Relaxed structures: Fe6AlSi

In Fe6AlSi, every Fe atom was replaced by Cr, Mo or Ru. Each began in the structure of Fe6AlSi, and the atoms and the lattice relaxed within its symmetry.

Fe6AlSi (P4/mmm), spin-polarized, relaxed in PBEsol (our DFT code):
{"group": "P4/mmm", "cell": {"a": 3.566, "c": 7.131}, "sites": [["Al", "1c", 0.5, 0.5, 0], ["Fe", "1a", 0, 0, 0], ["Fe", "1b", 0, 0, 0.5], ["Fe", "4i", 0, 0.5, 0.2561], ["Si", "1d", 0.5, 0.5, 0.5]]}

Fe6AlSi (P4/mmm), spin-polarized, relaxed in r2SCAN-L (VASP):
{"group": "P4/mmm", "cell": {"a": 3.596, "c": 7.212}, "sites": [["Al", "1c", 0.5, 0.5, 0], ["Fe", "1a", 0, 0, 0], ["Fe", "1b", 0, 0, 0.5], ["Fe", "4i", 0, 0.5, 0.2556], ["Si", "1d", 0.5, 0.5, 0.5]]}

Fe6AlSi (P4/mmm), spin-polarized, relaxed in HSE06 (our DFT code) (doubtful: it relaxed to a cell whose proportions differ from the given one's by over 8%):
{"group": "P4/mmm", "cell": {"a": 3.823, "c": 6.89}, "sites": [["Al", "1c", 0.5, 0.5, 0], ["Fe", "1a", 0, 0, 0], ["Fe", "1b", 0, 0, 0.5], ["Fe", "4i", 0, 0.5, 0.2555], ["Si", "1d", 0.5, 0.5, 0.5]]}

Cr6AlSi (P4/mmm), spin-polarized, relaxed in PBEsol (our DFT code) (doubtful):
{"group": "P4/mmm", "cell": {"a": 3.994, "c": 5.924}, "sites": [["Al", "1c", 0.5, 0.5, 0], ["Cr", "1a", 0, 0, 0], ["Cr", "1b", 0, 0, 0.5], ["Cr", "4i", 0, 0.5, 0.2556], ["Si", "1d", 0.5, 0.5, 0.5]]}

Cr6AlSi (P4/mmm), spin-polarized, relaxed in r2SCAN-L (VASP) (doubtful):
{"group": "P4/mmm", "cell": {"a": 4.062, "c": 5.959}, "sites": [["Al", "1c", 0.5, 0.5, 0], ["Cr", "1a", 0, 0, 0], ["Cr", "1b", 0, 0, 0.5], ["Cr", "4i", 0, 0.5, 0.2553], ["Si", "1d", 0.5, 0.5, 0.5]]}

Mo6AlSi (P4/mmm), relaxed in r2SCAN (our DFT code):
{"group": "P4/mmm", "cell": {"a": 3.857, "c": 8.136}, "sites": [["Al", "1c", 0.5, 0.5, 0], ["Mo", "1a", 0, 0, 0], ["Mo", "1b", 0, 0, 0.5], ["Mo", "4i", 0, 0.5, 0.2538], ["Si", "1d", 0.5, 0.5, 0.5]]}

Mo6AlSi (P4/mmm), relaxed in PBEsol (our DFT code):
{"group": "P4/mmm", "cell": {"a": 3.842, "c": 8.055}, "sites": [["Al", "1c", 0.5, 0.5, 0], ["Mo", "1a", 0, 0, 0], ["Mo", "1b", 0, 0, 0.5], ["Mo", "4i", 0, 0.5, 0.2536], ["Si", "1d", 0.5, 0.5, 0.5]]}

Mo6AlSi (P4/mmm), relaxed in r2SCAN-L (VASP):
{"group": "P4/mmm", "cell": {"a": 3.876, "c": 8.124}, "sites": [["Al", "1c", 0.5, 0.5, 0], ["Mo", "1a", 0, 0, 0], ["Mo", "1b", 0, 0, 0.5], ["Mo", "4i", 0, 0.5, 0.2535], ["Si", "1d", 0.5, 0.5, 0.5]]}

Ru6AlSi (P4/mmm), unstable to distortion according to a learned potential, relaxed in PBEsol (our DFT code):
{"group": "P4/mmm", "cell": {"a": 3.796, "c": 7.413}, "sites": [["Al", "1c", 0.5, 0.5, 0], ["Ru", "1a", 0, 0, 0], ["Ru", "1b", 0, 0, 0.5], ["Ru", "4i", 0, 0.5, 0.2558], ["Si", "1d", 0.5, 0.5, 0.5]]}

Ru6AlSi (P4/mmm), unstable to distortion according to a learned potential, relaxed in r2SCAN-L (VASP):
{"group": "P4/mmm", "cell": {"a": 3.83, "c": 7.482}, "sites": [["Al", "1c", 0.5, 0.5, 0], ["Ru", "1a", 0, 0, 0], ["Ru", "1b", 0, 0, 0.5], ["Ru", "4i", 0, 0.5, 0.2556], ["Si", "1d", 0.5, 0.5, 0.5]]}

Mo6AlSi (P4/mmm), held on the lattice of Fe6AlSi, relaxed in r2SCAN (our DFT code):
{"group": "P4/mmm", "cell": {"a": 3.612, "c": 7.233}, "sites": [["Al", "1c", 0.5, 0.5, 0], ["Mo", "1a", 0, 0, 0], ["Mo", "1b", 0, 0, 0.5], ["Mo", "4i", 0, 0.5, 0.2522], ["Si", "1d", 0.5, 0.5, 0.5]]}

Mo6AlSi (P4/mmm), held on the lattice of Fe6AlSi, relaxed in PBEsol (our DFT code):
{"group": "P4/mmm", "cell": {"a": 3.566, "c": 7.131}, "sites": [["Al", "1c", 0.5, 0.5, 0], ["Mo", "1a", 0, 0, 0], ["Mo", "1b", 0, 0, 0.5], ["Mo", "4i", 0, 0.5, 0.2519], ["Si", "1d", 0.5, 0.5, 0.5]]}

Mo6AlSi (P4/mmm), held on the lattice of Fe6AlSi, relaxed in r2SCAN-L (VASP):
{"group": "P4/mmm", "cell": {"a": 3.596, "c": 7.213}, "sites": [["Al", "1c", 0.5, 0.5, 0], ["Mo", "1a", 0, 0, 0], ["Mo", "1b", 0, 0, 0.5], ["Mo", "4i", 0, 0.5, 0.252], ["Si", "1d", 0.5, 0.5, 0.5]]}

Mo6AlSi (P4/mmm), held on the lattice of Fe6AlSi, relaxed in HSE06 (our DFT code) (doubtful: it relaxed to a cell whose proportions differ from the given one's by over 8%):
{"group": "P4/mmm", "cell": {"a": 3.823, "c": 6.89}, "sites": [["Al", "1c", 0.5, 0.5, 0], ["Mo", "1a", 0, 0, 0], ["Mo", "1b", 0, 0, 0.5], ["Mo", "4i", 0, 0.5, 0.2536], ["Si", "1d", 0.5, 0.5, 0.5]]}
